Relaxed structures from a DFT study of an O vacancy in a stack of amorphous Ta2O5 between TiN(001) electrodes

They can include metastable forms and reference structures, such as a clean host or a free molecule. Learned potentials proposed many of the starting structures, and made any amorphous part.

A periodic cell (N65O99Ta40Ti65), relaxed in r2SCAN:
269
Lattice="10.79 0 0 0 10.79 0 -0.1678 -0.109 26.7477" pbc="T T T"
Ti 10.117 0.862 0.042
N 1.427 1.35 0.021
N 3.084 3.817 0.026
Ti 5.145 4.257 0.029
N 0.598 5.483 0.044
Ti 2.729 5.843 0.015
Ti 8.484 9.279 0.045
N 10.522 9.643 0.005
Ti 5.988 0.063 0.08
N 8.059 0.493 0.07
Ti 7.654 2.577 0.078
N 7.221 4.666 0.061
N 4.735 6.304 0.077
Ti 6.721 6.659 0.08
Ti 0.164 7.556 0.064
Ti 4.278 8.415 0.09
Ti 1.808 10.126 0.087
N 3.893 10.474 0.126
Ti 9.716 3.024 2.03
Ti 8.898 7.12 2.03
N 10.134 0.926 2.118
N 3.494 1.757 2.113
Ti 5.577 2.149 2.104
N 7.642 2.576 2.138
N 1.01 3.418 2.086
N 5.157 4.236 2.115
Ti 7.238 4.645 2.145
N 9.308 5.073 2.106
Ti 0.595 5.489 2.118
N 2.664 5.895 2.113
N 6.808 6.734 2.09
N 0.18 7.564 2.121
Ti 2.255 7.975 2.095
Ti 6.37 8.825 2.054
N 8.471 9.214 2.085
Ti 10.542 9.639 2.124
N 1.825 10.059 2.14
N 5.985 0.093 2.16
Ti 8.062 0.509 2.166
Ti 1.427 1.345 2.153
Ti 3.075 3.821 2.153
Ti 4.726 6.303 2.152
N 4.315 8.394 2.163
Ti 3.896 10.487 2.173
N 1.422 1.339 4.237
N 5.576 2.164 4.248
Ti 7.656 2.582 4.217
N 9.725 3.003 4.202
Ti 0.997 3.407 4.228
N 3.081 3.829 4.226
Ti 5.157 4.244 4.243
N 7.238 4.663 4.214
N 4.744 6.325 4.241
Ti 6.813 6.749 4.194
N 8.895 7.149 4.199
Ti 0.167 7.578 4.189
N 2.249 7.979 4.238
N 6.407 8.808 4.237
Ti 8.476 9.214 4.211
Ti 1.825 10.05 4.227
Ti 5.995 0.086 4.275
N 8.064 0.504 4.255
Ti 10.137 0.918 4.253
Ti 3.506 1.759 4.271
Ti 9.319 5.079 4.258
N 0.592 5.496 4.256
Ti 2.67 5.908 4.254
Ti 4.343 8.395 4.273
N 10.548 9.634 4.275
N 3.912 10.469 4.289
Ti 8.068 0.496 6.345
Ti 1.424 1.331 6.321
N 7.663 2.588 6.348
Ti 3.06 3.831 6.303
N 5.156 4.256 6.316
Ti 7.255 4.68 6.279
N 9.311 5.085 6.342
Ti 4.754 6.357 6.34
Ti 8.88 7.15 6.348
N 1.839 10.051 6.348
N 6.004 0.083 6.396
N 10.142 0.918 6.38
N 3.5 1.763 6.364
Ti 5.607 2.156 6.403
Ti 9.714 3.011 6.351
N 0.997 3.416 6.354
Ti 0.574 5.514 6.386
N 2.672 5.911 6.37
N 6.822 6.748 6.363
N 0.177 7.564 6.356
Ti 2.257 7.979 6.37
N 4.337 8.396 6.415
Ti 6.419 8.819 6.39
N 8.481 9.218 6.386
Ti 3.924 10.462 6.409
Ti 10.559 9.603 6.453
Ti 5.182 4.343 8.331
N 7.24 4.656 8.316
N 1.429 1.354 8.424
Ti 3.395 1.888 8.41
Ti 7.748 2.656 8.424
Ti 0.972 3.35 8.438
N 3.058 3.844 8.376
Ti 9.252 5.08 8.4
Ti 2.707 5.878 8.418
N 8.887 7.144 8.424
N 2.26 7.963 8.443
Ti 1.812 10.037 8.442
Ti 6.157 0.076 8.481
N 8.093 0.529 8.482
Ti 10.12 0.983 8.462
N 5.613 2.209 8.485
N 9.732 3.008 8.464
N 0.595 5.457 8.548
N 4.744 6.323 8.499
Ti 0.193 7.537 8.51
Ti 4.361 8.303 8.529
N 6.425 8.794 8.514
Ti 8.446 9.161 8.544
N 10.532 9.637 8.5
N 3.928 10.499 8.526
Ti 6.824 6.724 8.574
O 4.919 4.114 10.345
O 3.666 1.755 10.435
O 6.992 6.178 10.434
O 5.875 0.337 10.539
Ta 5.783 2.307 10.536
O 1.827 10.067 10.54
Ta 3.701 10.602 10.522
O 10.373 0.797 10.645
O 0.836 3.432 10.615
Ta 0.397 5.487 10.627
O 0.247 7.457 10.632
Ta 10.706 9.435 10.561
O 7.491 3.196 10.711
O 2.491 5.597 10.688
O 4.304 8.729 10.684
O 8.694 9.207 10.707
Ta 7.941 5.177 11.647
Ta 4.044 5.087 11.685
Ta 0.337 2.038 11.852
O 9.993 5.043 12.122
O 4.519 6.748 12.297
O 5.436 2.093 12.448
O 8.236 6.995 12.426
O 6.114 4.672 12.514
O 4.272 10.59 12.531
Ta 8.32 8.825 12.648
O 10.356 9.357 12.58
O 1.434 0.832 12.732
Ta 4.311 8.585 12.739
O 6.34 9.186 12.769
O 9.694 2.416 13.012
O 2.424 8.843 12.954
O 7.998 0.149 13.131
O 3.462 4.069 13.093
Ta 6.039 0.491 13.242
O 1.117 3.613 13.374
O 8.241 4.518 13.756
Ta 1.1 9.947 13.865
Ta 10.211 4.188 14.138
O 7.03 2.154 14.295
Ta 6.404 4.116 14.343
O 8.726 8.583 14.531
O 10.356 0.231 14.606
O 4.427 8.151 14.585
Ta 8.762 1.159 14.703
O 5.917 5.926 14.843
O 10.128 6.012 14.792
O 5.478 0.025 14.946
Ta 2.63 3.894 14.88
O 0.551 8.47 14.979
O 4.791 3.557 15.319
O 2.14 10.552 15.314
O 3.224 5.615 15.375
O 9.446 2.889 15.489
O 0.81 4.13 15.682
Ta 9.869 7.603 15.698
O 2.741 2.242 15.815
O 7.841 0.206 15.992
Ta 4.649 6.861 15.952
O 7.083 4.127 16.389
O 8.095 7.288 16.693
Ta 6.025 10.557 16.814
Ta 2.142 0.795 16.929
O 5.375 8.672 16.942
O 0.444 1.547 16.968
O 5.756 1.658 17.202
Ta 10.368 3.312 17.329
Ta 5.493 3.469 17.332
O 3.253 7.328 17.286
O 9.282 4.931 17.374
O 5.647 5.87 17.42
O 10.676 7.758 17.508
O 4.044 10.67 17.453
Ta 7.609 5.815 17.621
O 3.665 3.834 17.788
O 1.814 9.747 17.867
Ta 3.601 8.872 18.228
O 0.977 4.036 18.296
O 10.006 10.217 18.428
O 7.158 10.382 18.354
O 2.316 1.559 18.839
O 9.458 2.661 18.81
Ta 0.397 8.782 19.019
O 6.076 3.66 19.111
Ta 2.554 3.743 19.308
O 7.833 6.369 19.423
O 4.91 8.898 19.631
O 2.373 8.188 19.721
Ta 8.537 10.314 19.661
O 2.726 5.422 19.982
O 9.398 8.562 20.012
O 0.332 7.056 20.249
O 0.989 10.372 20.337
O 6.009 1.031 20.391
O 3.813 2.798 20.509
O 9.716 4.803 20.537
O 9.17 0.947 20.713
Ta 2.094 0.957 20.704
Ta 9.273 6.609 20.686
O 1.196 2.943 20.796
Ta 9.385 2.887 20.791
O 7.318 9.523 20.916
Ta 5.697 2.875 20.964
Ta 5.497 10.062 20.991
O 3.624 0.015 21.097
O 7.647 3.151 21.155
Ta 2.143 6.845 21.25
O 5.569 4.521 22.053
O 3.795 6.504 22.106
O 1.099 5.42 22.222
O 8.87 6.81 22.472
O 1.501 1.323 22.609
O 9.985 2.975 22.642
O 5.498 1.968 22.688
O 1.832 8.062 22.68
O 5.428 9.254 22.675
Ta 1.344 3.638 22.786
O 10.343 9.816 22.751
O 3.103 3.909 23.034
Ta 4.625 5.36 23.433
Ta 0.471 0.114 23.722
O 5.841 6.7 24.165
O 7.879 8.53 24.448
Ta 9.042 6.95 24.471
Ta 5.909 8.774 24.483
Ta 5.402 1.92 24.552
Ta 9.344 3.023 24.633
O 0.684 3.416 24.603
O 9.037 5 24.576
O 2.856 6.042 24.64
Ta 2.129 7.815 24.583
O 9.939 1.052 24.711
O 7.505 2.479 24.688
O 5.113 3.958 24.742
O 0.068 7.395 24.666
O 5.875 -0.027 24.766
O 3.589 1.597 24.788
O 3.973 8.467 24.759
O 1.625 9.817 24.764
N 8.703 7.046 26.596
N 6.188 8.665 26.634
Ti 3.276 1.618 26.688
N 5.416 2.037 26.736
N 9.557 2.898 26.673
Ti 0.919 3.348 26.716
Ti 9.117 4.974 26.723
N 2.064 7.861 26.709
